Relaxed structures from a DFT study of randomly placed interstitial C atoms in CuAl2 (I4/mcm); 11.9 per 100 lattice sites

They can include metastable forms, forms that only their symmetry keeps from distorting, and reference structures, such as a clean host or a free molecule. Many lattices were held, and may come from another functional. Learned potentials proposed many of the starting structures, and made any amorphous part.

A periodic cell (140 Al and 70 Cu atoms), relaxed in PBEsol with the lattice free:
210
Lattice="-12.0036 -5.9895 4.7772 -6.0257 12.0001 -4.8103 -3.0279 -9.0178 -12.0513" pbc="T T T"
Cu -9.052 2.983 -15.659
Al -8.091 -0.971 -14.46
Al -10.007 0.942 -14.459
Cu -9.04 -3.016 -13.26
Cu -12.05 -0.013 -13.263
Cu -9.043 2.985 -13.252
Al -3.985 -6.972 -12.053
Al -14.087 -5.055 -12.069
Al -8.079 -5.058 -12.055
Al -17.097 -3.964 -12.078
Al -11.088 -3.967 -12.064
Al -5.08 -3.97 -12.05
Al -19.013 -2.052 -12.078
Al -13.005 -2.055 -12.064
Al -6.996 -2.058 -12.05
Al -16.005 -0.964 -12.072
Al -9.997 -0.967 -12.058
Al -14.09 0.948 -12.06
Al -11.091 2.035 -12.056
Al -8.082 0.944 -12.047
Cu -9.036 -9.015 -10.862
Cu -18.046 -6.01 -10.878
Cu -12.038 -6.012 -10.865
Cu -6.029 -6.016 -10.851
Cu -15.047 -3.01 -10.868
Cu -9.039 -3.012 -10.854
Cu -12.041 -0.01 -10.856
Cu -6.032 -0.014 -10.843
Cu -9.041 2.989 -10.846
Al -9.99 -11.056 -9.662
Al -12.991 -9.965 -9.671
Al -6.982 -9.967 -9.657
Al -17.084 -8.051 -9.673
Al -11.076 -8.053 -9.659
Al -14.086 -6.963 -9.669
Al -8.077 -6.966 -9.655
Al -16.002 -5.05 -9.668
Al -9.994 -5.053 -9.655
Al -19.002 -3.96 -9.676
Al -12.994 -3.962 -9.663
Al -11.079 -2.051 -9.651
Al -17.087 -2.049 -9.665
Al -20.098 -0.958 -9.675
Al -14.089 -0.961 -9.661
Al -16.005 0.951 -9.661
Al -12.997 2.04 -9.655
Al -5.067 -8.056 -9.646
Al -3.985 -5.056 -9.641
Al -6.986 -3.966 -9.649
Al -5.071 -2.055 -9.637
Al -8.08 -0.964 -9.647
Al -9.997 0.949 -9.647
Al -6.988 2.036 -9.641
Al -11.081 3.95 -9.643
Al -8.082 5.037 -9.638
Cu -12.033 -12.011 -8.466
Cu -15.035 -9.009 -8.469
Cu -9.027 -9.011 -8.456
Cu -18.045 -6.006 -8.473
Cu -12.037 -6.009 -8.458
Cu -15.038 -3.006 -8.461
Cu -18.048 -0.004 -8.464
Cu -12.039 -0.006 -8.451
Cu -15.041 2.995 -8.452
Cu -6.027 -6.011 -8.445
Cu -9.03 -3.01 -8.447
Cu -6.03 -0.01 -8.436
Cu -9.032 2.992 -8.439
Cu -6.033 5.992 -8.428
Al -14.073 -11.05 -7.264
Al -11.074 -9.962 -7.26
Al -12.991 -8.05 -7.259
Al -15.992 -6.959 -7.267
Al -9.983 -6.961 -7.254
Al -14.077 -5.048 -7.256
Al -17.086 -3.957 -7.265
Al -11.077 -3.96 -7.251
Al -19.003 -2.045 -7.265
Al -12.994 -2.048 -7.251
Al -15.995 -0.957 -7.259
Al -17.089 2.044 -7.257
Al -6.982 -8.052 -7.246
Al -3.974 -6.965 -7.24
Al -8.067 -5.05 -7.242
Al -2.059 -5.054 -7.229
Al -5.068 -3.964 -7.238
Al -6.985 -2.051 -7.237
Al -9.986 -0.96 -7.245
Al -3.977 -0.963 -7.232
Al -14.079 0.954 -7.248
Al -8.07 0.951 -7.234
Al -11.08 2.041 -7.243
Al -5.071 2.038 -7.229
Al -12.997 3.954 -7.243
Al -6.987 3.951 -7.229
Al -9.988 5.041 -7.238
Al -8.073 6.953 -7.225
Cu -12.024 -12.008 -6.06
Cu -15.034 -9.005 -6.063
Cu -12.027 -6.005 -6.052
Cu -15.036 -3.003 -6.055
Cu -18.038 -0.001 -6.058
Cu -9.025 -9.008 -6.049
Cu -6.018 -6.009 -6.038
Cu -9.027 -3.005 -6.041
Cu -3.019 -3.009 -6.028
Cu -12.03 -0.004 -6.043
Cu -6.02 -0.007 -6.03
Cu -15.039 2.999 -6.047
Cu -9.03 2.996 -6.033
Cu -12.032 5.998 -6.036
Cu -6.023 5.995 -6.022
Cu -9.033 8.997 -6.025
Al -12.98 -9.958 -4.858
Al -14.075 -6.957 -4.856
Al -15.991 -5.044 -4.856
Al -12.983 -3.956 -4.85
Al -17.077 -2.042 -4.852
Al -18.995 2.048 -4.856
Al -11.065 -8.047 -4.846
Al -8.066 -6.959 -4.842
Al -3.973 -5.05 -4.828
Al -9.982 -5.047 -4.842
Al -6.974 -3.959 -4.836
Al -11.067 -2.045 -4.838
Al -5.058 -2.048 -4.825
Al -14.077 -0.955 -4.848
Al -8.068 -0.958 -4.834
Al -2.059 -0.961 -4.82
Al -15.993 0.958 -4.848
Al -9.985 0.955 -4.834
Al -3.976 0.951 -4.82
Al -12.985 2.045 -4.842
Al -6.976 2.042 -4.828
Al -17.079 3.959 -4.844
Al -11.07 3.956 -4.83
Al -5.061 3.954 -4.816
Al -14.08 5.046 -4.839
Al -8.071 5.044 -4.826
Al -9.987 6.956 -4.826
Al -6.979 8.045 -4.82
Cu -15.024 -9.002 -3.657
Cu -12.025 -6.002 -3.646
Cu -6.016 -6.005 -3.632
Cu -15.027 -3 -3.648
Cu -9.018 -3.003 -3.634
Cu -3.009 -3.006 -3.621
Cu -12.027 0 -3.638
Cu -6.018 -0.004 -3.624
Cu -15.029 3.001 -3.64
Cu -9.02 2.999 -3.626
Cu -3.012 2.996 -3.612
Cu -12.03 6.001 -3.629
Cu -6.021 5.998 -3.615
Cu -9.024 9.001 -3.618
Al -12.98 -8.043 -2.447
Al -9.971 -6.955 -2.441
Al -14.065 -5.041 -2.443
Al -8.056 -5.045 -2.429
Al -11.066 -3.954 -2.438
Al -5.057 -3.957 -2.425
Al -12.982 -2.041 -2.438
Al -6.973 -2.044 -2.424
Al -0.964 -2.048 -2.411
Al -15.983 -0.95 -2.446
Al -9.974 -0.954 -2.432
Al -3.965 -0.956 -2.419
Al -14.067 0.961 -2.434
Al -8.058 0.957 -2.421
Al -2.05 0.954 -2.407
Al -11.068 2.048 -2.43
Al -5.059 2.044 -2.416
Al -17.077 2.05 -2.444
Al -12.985 3.96 -2.43
Al -6.976 3.957 -2.416
Al -9.977 5.048 -2.424
Al -3.968 5.045 -2.41
Al -15.986 5.05 -2.438
Al -14.07 6.962 -2.427
Al -8.062 6.959 -2.413
Al -11.071 8.049 -2.423
Cu -12.015 -5.999 -1.239
Cu -15.025 -2.997 -1.242
Cu -9.016 -3 -1.229
Cu -12.018 0.002 -1.23
Cu -6.009 0 -1.217
Cu -15.027 3.005 -1.234
Cu -9.019 3.002 -1.22
Cu -3.01 2.999 -1.206
Cu -12.021 6.004 -1.223
Al -9.97 -5.041 -0.029
Al -6.962 -3.953 -0.024
Al -12.971 -3.95 -0.037
Al -11.056 -2.039 -0.025
Al -5.048 -2.042 -0.012
Al -8.057 -0.952 -0.021
Al -2.048 -0.955 -0.007
Al -14.066 -0.949 -0.035
Al -15.982 0.964 -0.035
Al -9.973 0.961 -0.021
Al -3.965 0.958 -0.007
Al -6.966 2.049 -0.015
Al -12.974 2.052 -0.029
Al -17.068 3.966 -0.031
Cu -12.013 -5.996 1.167
Cu -9.006 -2.997 1.179
Cu -12.016 0.006 1.175
Al -11.055 -3.948 2.375
Al -12.971 -2.035 2.375
Cu -12.004 -5.994 3.574
